Relaxed surfaces of Li12OsMo5O24 (P1)

Miller indices refer to the conventional cell with roughly a = 8.7 Å, b = 9.0 Å, c = 8.8 Å, alpha = 108.7°, beta = 105.7°, gamma = 108.1°. A slab's termination, or an adsorbate's site, needn't be the most stable one. Unless it was free, the lattice is the bulk crystal's, which may come from another functional.

A (01-1) slab (24 Li, 10 Mo, 48 O and 2 Os atoms, net moment 4 μB), relaxed in r2SCAN with the first 48 atoms held:
84
Lattice="8.6302 0 0 -3.4836 8.9206 0 0 0 31.5008" pbc="T T F"
O 6.47 1.78 11.873
O 5.398 4.501 11.885
O 4.126 7.591 12.018
O 1.418 1.376 12.179
O -0.905 7.168 12.348
O 0.148 4.442 12.358
Li 0.759 2.824 13.249
Li -1.506 8.796 13.28
Mo -0.425 5.793 13.354
Li 6.23 1.646 13.834
Mo 4.102 7.59 13.793
Li 5.123 4.488 13.885
O 2.816 8.667 14.339
O 4.709 2.688 14.443
O -1.767 5.272 14.371
O 3.867 5.932 14.359
O -2.982 8.209 14.371
O -0.653 2.334 14.507
O 0.861 6.304 14.453
O 3.227 0.403 14.672
O 2.027 3.26 14.708
Li 1.179 8.098 15.147
Li 2.254 5.149 15.152
Os 3.241 2.07 15.327
Mo -0.154 2.42 16.186
Li -2.474 8.323 16.226
Li -1.44 5.369 16.288
O 1.311 1.391 16.542
O 0.007 4.096 16.714
O 3.847 2.241 16.994
O 2.725 5.278 17.027
O -1.146 7.151 16.984
O 7.127 1.769 17.105
O 5.565 4.794 17.122
O 4.525 7.55 17.081
O 1.469 8.184 17.081
Li 5.54 2.889 17.618
Mo 4.268 5.882 17.628
Li 3.181 8.882 17.619
Li 1.259 4.674 18.123
Mo 0.13 7.653 18.098
Li 2.464 1.711 18.209
O 3.026 0.071 19.102
O 0.614 6.27 19.09
O 1.754 3.16 19.236
O 4.192 5.866 19.397
O 6.406 0.011 19.575
O 5.353 2.737 19.565
O 1.999 6.71 7.337
Mo 2.125 6.764 9.03
Li 4.481 0.836 9.302
Li 3.297 3.828 9.296
O 3.46 5.681 9.583
O 2.303 8.456 9.586
O 4.682 2.645 9.75
O 0.602 6.16 9.747
O 1.676 3.023 9.812
O 2.769 0.272 9.862
O -0.047 0.714 9.851
O -1.33 3.705 9.905
Li 0.361 4.377 10.327
Mo 1.457 1.359 10.402
Li -0.512 7.429 10.502
Li 7.076 0.162 10.86
Mo 5.979 3.155 10.868
Li 4.49 5.978 11.098
Li 3.684 7.383 20.39
Li 4.832 4.392 20.486
Mo 5.845 1.371 20.581
Li -0.267 5.817 20.795
Mo 1.807 3.211 21.016
Li 2.841 0.151 21.129
O 3.33 3.862 21.525
O 6.358 5.066 21.479
O 4.533 0.837 21.564
O 1.588 1.553 21.623
O 0.5 4.264 21.602
O 7.164 1.886 21.676
O -1.005 7.318 21.691
O 4.829 7.79 21.827
Li -0.035 0.727 22.028
Li -1.197 3.671 22.125
Os -2.533 6.631 22.401
O 6.077 6.444 24.098

A (01-1) slab (24 Li, 10 Mo, 48 O and 2 Os atoms, net moment 4 μB), relaxed in r2SCAN with the first 36 atoms held:
84
Lattice="8.6302 0 0 -3.4836 8.9206 0 0 0 29.1754" pbc="T T F"
O 3.684 5.822 11.813
O 2.38 8.527 11.986
O -0.049 0.789 12.299
O 4.71 2.661 12.255
O -2.411 6.672 12.265
O 2.791 0.304 12.393
O 1.751 3.06 12.352
O -1.305 3.694 12.353
O 0.87 6.2 12.377
Mo 1.494 1.392 12.9
Li 0.407 4.392 12.89
Li -0.718 7.319 12.89
Li 7.115 0.184 13.395
Mo 5.986 3.163 13.37
Li 4.836 6.142 13.481
O 6.47 1.78 14.361
O 5.398 4.501 14.374
O 4.126 7.591 14.507
O 1.418 1.376 14.668
O 0.148 4.442 14.847
O -0.905 7.168 14.837
Li 0.759 2.824 15.738
Mo -0.425 5.793 15.843
Li -1.506 8.796 15.769
Li 6.23 1.646 16.323
Mo 4.102 7.59 16.282
Li 5.123 4.488 16.374
O 3.867 5.932 16.847
O 2.816 8.667 16.828
O 4.709 2.688 16.932
O -1.767 5.272 16.86
O 0.861 6.304 16.942
O -2.982 8.209 16.86
O -0.653 2.334 16.996
O 3.227 0.403 17.161
O 2.027 3.26 17.196
O 1.408 3.102 7.365
O 4.993 2.667 7.656
O 2.569 8.894 7.652
Mo 5.453 1.296 8.628
Li 4.39 4.092 8.631
Li 3.074 7.42 8.569
Mo 1.333 3.13 9.062
Li -0.066 6.066 9.388
Li 2.338 0.07 9.608
O 4.07 0.739 9.619
O 2.875 3.833 9.648
O 0.004 4.221 9.572
O 1.101 1.465 9.698
O 6.693 1.804 9.805
O 1.716 6.768 9.77
O -1.564 7.147 9.756
O 5.599 4.854 9.918
O 4.376 7.678 9.969
Li 8.118 0.707 10.396
Li 7.06 3.581 10.385
Os 5.586 6.498 10.612
Li 4.441 0.901 11.508
Li 3.362 3.818 11.476
Mo 2.22 6.853 11.457
Li 2.274 5.162 17.651
Li 1.155 8.074 17.665
Os 3.236 2.068 17.812
Mo -0.145 2.41 18.668
Li -2.489 8.258 18.717
Li -1.459 5.38 18.788
O 1.317 1.392 19.05
O 0.017 4.067 19.237
O -1.126 7.146 19.372
O 3.825 2.248 19.496
O 2.734 5.193 19.503
O 4.533 7.535 19.504
O 7.121 1.75 19.571
O 5.611 4.752 19.632
O 1.474 8.226 19.587
Li 3.199 8.812 19.639
Li 5.559 2.905 19.737
Mo 4.28 5.857 20.112
Li 1.224 4.897 20.505
Li 2.497 1.536 20.631
Mo 0.093 7.651 20.565
O 2.943 0.039 21.543
O 0.559 6.271 21.521
O 4.169 5.879 21.807

A (1-10) slab (24 Li, 10 Mo, 48 O and 2 Os atoms, net moment 4 μB), relaxed in r2SCAN with the first 40 atoms held:
84
Lattice="8.7949 0 0 3.5545 8.8926 0 0 0 28.9849" pbc="T T F"
Li 4.462 0.906 11.721
Li 5.634 3.815 11.706
O 11.437 6.651 12.001
O 9.035 0.721 12.057
O 1.531 3.588 12.093
O 5.501 5.73 12.132
O 6.643 8.446 12.122
O 6.187 0.296 12.43
O 4.177 2.765 12.428
O 7.284 3.004 12.424
O 8.34 6.155 12.401
Li 8.665 4.314 12.825
Mo 7.576 1.307 12.853
Li 9.848 7.276 12.894
Li 1.676 0.178 13.255
Mo 2.731 3.218 13.318
Li 3.97 6.205 13.324
O 2.276 1.782 14.236
O 3.146 4.659 14.359
O 4.824 7.56 14.395
O 7.874 1.18 14.59
O 9.301 4.119 14.691
O 10.387 7.021 14.744
Os 10.082 5.477 15.598
Li 8.653 2.572 15.693
Li 11.008 8.565 15.753
Li 2.804 1.482 16.112
Mo 5.142 7.43 16.128
Li 4.042 4.431 16.191
O 5.45 5.734 16.544
O 6.522 8.455 16.546
O 4.346 2.577 16.553
O 8.648 6.004 16.591
O 6.061 0.299 16.906
O 7.173 3.011 16.901
O 2.404 5.096 16.931
O 3.679 8.007 16.925
O 1.205 2.089 17
Li 7.172 4.951 17.249
Li 8.264 7.799 17.223
O 7.186 3.274 7.36
O 3.862 2.643 7.629
O 6.453 8.726 7.636
Os 3.402 1.238 8.585
Li 4.49 4.021 8.721
Li 5.799 7.357 8.684
Mo 7.457 3.149 9.036
Li 8.735 6.041 9.226
Li 6.367 0.184 9.486
O 7.749 1.435 9.496
O 8.852 4.196 9.468
O 10.213 7.193 9.503
O 3.137 4.907 9.735
O 4.674 0.814 9.808
O 2.113 1.726 9.763
O 5.971 3.768 9.817
O 4.253 7.593 9.753
O 7.082 6.677 9.887
Li 0.601 0.68 10.172
Li 1.714 3.54 10.166
Mo 2.896 6.573 10.26
Mo 6.858 6.761 11.647
Mo 5.812 1.984 17.365
Mo 0.979 2.165 18.748
Li 2.188 5.18 18.838
Li 3.349 8.049 18.833
O 5.574 2.071 19.119
O 6.745 4.957 19.133
O 8.029 7.929 19.157
O 8.423 1.141 19.263
O 9.547 3.823 19.297
O 10.718 6.973 19.379
O 2.467 1.54 19.479
O 3.866 4.527 19.476
O 4.99 7.29 19.462
Li 6.345 8.557 19.464
Li 3.932 2.697 19.81
Mo 5.262 5.57 19.916
Li 6.868 1.391 20.334
Li 8.176 4.713 20.308
Mo 9.308 7.494 20.327
O 6.166 0.005 21.292
O 8.759 6.155 21.299
O 5.533 5.421 21.591

A (10-1) slab (24 Li, 10 Mo, 48 O and 2 Os atoms, net moment 4 μB), relaxed in r2SCAN with the first 37 atoms held:
84
Lattice="8.9411 0 0 -3.3985 8.9534 0 0 0 28.1964" pbc="T T F"
O -2.481 6.738 11.707
O -0.164 0.771 11.797
O 1.734 3.215 11.807
O -1.369 3.777 11.832
O 2.825 0.316 11.893
O 3.62 5.84 11.852
O 2.586 8.573 11.867
O 4.91 2.781 12.001
O 0.772 6.337 11.953
Os 1.455 1.451 12.097
Li 0.356 4.486 12.359
Li -0.787 7.409 12.422
Li 7.422 0.244 13.047
Mo 6.306 3.297 12.959
Li 5.144 6.268 13.032
O 1.403 1.476 13.918
O 6.858 1.918 13.916
O 5.83 4.679 13.965
O 4.507 7.648 14.231
O 0.103 4.543 14.301
O -0.929 7.285 14.326
Li 1.945 0.052 15.121
Li 0.82 2.888 15.097
Mo -0.346 5.933 15.298
Li 6.738 1.813 15.825
Li 5.625 4.737 15.951
Mo 4.503 7.77 15.984
O 1.078 6.465 16.212
O 3.387 0.64 16.346
O 5.191 2.887 16.269
O 2.343 3.372 16.332
O -1.603 5.471 16.443
O -2.885 8.468 16.403
O 3.186 8.877 16.374
O -0.505 2.489 16.498
O 4.279 6.089 16.66
Li 2.415 5.252 16.846
O 5.237 2.699 7.378
O 1.703 2.844 7.378
O 2.807 8.913 7.369
Mo 5.768 1.347 8.341
Li 3.447 7.496 8.336
Li 4.709 4.138 8.397
Mo 1.654 3.129 9.044
Li 0.453 6.131 9.071
O 7.183 1.859 9.305
O 0.31 4.276 9.336
O -1.05 7.267 9.339
O 6.092 5.011 9.396
O 5.031 7.718 9.378
O 4.476 0.892 9.489
O 3.2 3.908 9.456
O 2.159 6.847 9.556
Li 2.807 0.152 9.713
O 1.417 1.466 9.833
Li 8.522 0.688 9.903
Li 7.504 3.645 9.898
Mo 6.339 6.667 9.954
Mo 2.318 6.913 11.325
Li 4.652 0.984 11.418
Li 3.506 3.938 11.381
Mo 3.641 2.304 16.891
Li 1.337 8.25 16.897
Mo -0.373 2.561 18.256
Li -2.581 8.51 18.341
Li -1.541 5.572 18.391
O 4.596 7.797 18.649
O 3.788 2.364 18.656
O 2.714 5.286 18.728
Li 6.615 0.092 18.775
O 0.933 1.502 18.812
O -0.1 4.21 18.823
O 5.676 4.884 18.842
O 1.509 8.368 18.796
O 7.023 1.971 18.898
O -1.184 7.377 18.874
Os 4.307 6.049 19.132
Li 5.493 3.072 19.212
Li 2.489 1.742 19.889
Li 1.284 5.1 19.883
Mo 0.183 7.891 19.9
O 3.104 0.319 20.862
O 4.21 6.124 20.868
O 0.683 6.537 20.873

A (101) slab (36 Li, 15 Mo, 72 O and 3 Os atoms, net moment 4 μB), relaxed in r2SCAN with the first 48 atoms held:
126
Lattice="8.9411 0 0 0.187 13.8833 0 0 0 28.2323" pbc="T T F"
Li 2.761 1.922 11.792
Li 7.422 5.959 11.766
O 3.152 13.819 11.821
O 6.18 0.269 11.962
Li 1.945 8.03 11.988
Li 6.619 12.209 11.99
O 6.584 9.281 12.135
O 5.984 4.77 12.373
O 0.514 9.304 12.544
Li 0.846 11.229 12.508
Li 4.768 9.749 12.743
O 4.895 11.672 12.691
O 8.419 2.282 13.163
Mo 7.902 8.875 13.237
Mo 3.628 12.792 13.188
O 7.906 7.12 13.333
O 7.997 11.639 13.252
Li 2.612 5.308 13.545
Li 6.897 1.04 13.628
O 2.326 2.212 13.647
O 2.47 7.21 13.696
O 2.232 11.826 13.69
O 5.571 2.435 14.049
Mo 5.714 4.192 14.024
Mo 0.778 2.825 14.24
O 0.917 4.583 14.205
O 4.477 9.084 14.544
O 4.171 4.823 14.61
O 4.181 13.729 14.581
Li 3.874 1.752 14.714
Li 8.543 5.901 14.695
O 7.677 9.526 14.927
Os 7.718 11.903 15.021
O 7.666 13.724 15.023
O 7.019 4.715 15.105
Mo 3.052 8.161 15.063
O 1.795 9.3 15.542
Li 1.923 11.223 15.511
O 6.099 11.593 15.696
Li 5.813 9.699 15.767
O 0.522 2.256 15.895
O 9.088 11.682 16.153
Li 4.744 12.835 16.242
O 0.288 6.811 16.298
Li 9.024 8.797 16.269
O 3.502 7.145 16.438
Li 8.021 1.022 16.464
Li 3.754 5.201 16.466
O 6.211 7.135 7.378
Li 0.316 0.038 7.794
O 0.293 2.063 7.761
Li 6.573 8.879 7.852
O 3.156 2.652 7.952
O 8.693 12.205 7.978
Li 3.39 4.519 8.138
O 7.475 4.759 8.217
Li 7.737 2.98 8.427
Mo 6.352 5.995 8.701
Mo 1.749 2.07 8.784
O 1.649 4.781 8.808
O 2.297 9.164 8.785
O 1.878 0.315 8.95
O 8.183 9.497 9.031
O 4.804 5.206 9.131
O 5.215 9.254 9.117
O 5.23 0.327 9.25
Li 0.754 8.142 9.264
Mo 8.439 11.247 9.416
Li 5.275 12.397 9.362
Mo 3.625 9.77 9.735
O 3.652 11.546 9.672
O 7.197 2.219 10.079
O 6.969 6.885 10.124
O 6.914 11.767 10.133
Li 2.4 12.86 10.232
Li 6.656 8.74 10.322
O 1.463 2.72 10.472
Mo 5.75 1.313 10.587
Os 1.414 5.067 10.558
O 1.292 6.897 10.57
O 0.804 11.579 10.561
O 4.463 2.453 11.011
Li 4.58 4.417 10.98
Li 8.516 2.832 11.316
O 8.752 4.71 11.256
O 3.437 9.227 11.41
O 2.826 4.91 11.658
O 3.729 2.161 16.615
O 3.264 11.692 16.866
O 6.601 2.311 16.988
Li 6.889 4.224 16.964
O 2.047 4.613 17.189
Li 1.926 2.665 17.27
Mo 0.746 5.729 17.647
Mo 5.079 1.811 17.705
O 5.117 4.67 17.694
O 5.9 9.334 17.719
O 5.158 0.045 17.835
Li 8.949 12.221 17.946
O 8.28 4.765 18.14
Li 4.285 7.998 18.094
O 8.736 9.16 18.132
O 8.445 0.19 18.153
Mo 3.042 11.124 18.533
O 3.001 9.353 18.571
Li 1.398 8.492 18.941
Mo 7.211 9.668 18.859
O 1.25 6.684 19.009
O 1.695 1.864 19.114
O 1.458 11.67 19.139
Li 5.923 12.622 19.075
O 7.458 11.429 19.235
O 4.808 2.555 19.311
Os 4.762 4.951 19.439
O 4.71 6.78 19.418
O 4.358 11.69 19.526
Mo 0.143 1.08 19.561
Li 7.66 4.101 19.831
O 7.952 2.307 20.046
Li 3.065 2.659 20.081
O 3.307 4.507 20.299
O 6.986 8.748 20.316
Li 9.06 12.062 20.415
O 6.254 5.11 20.486
Li 6.178 7.033 20.548
O 0.48 13.818 20.878
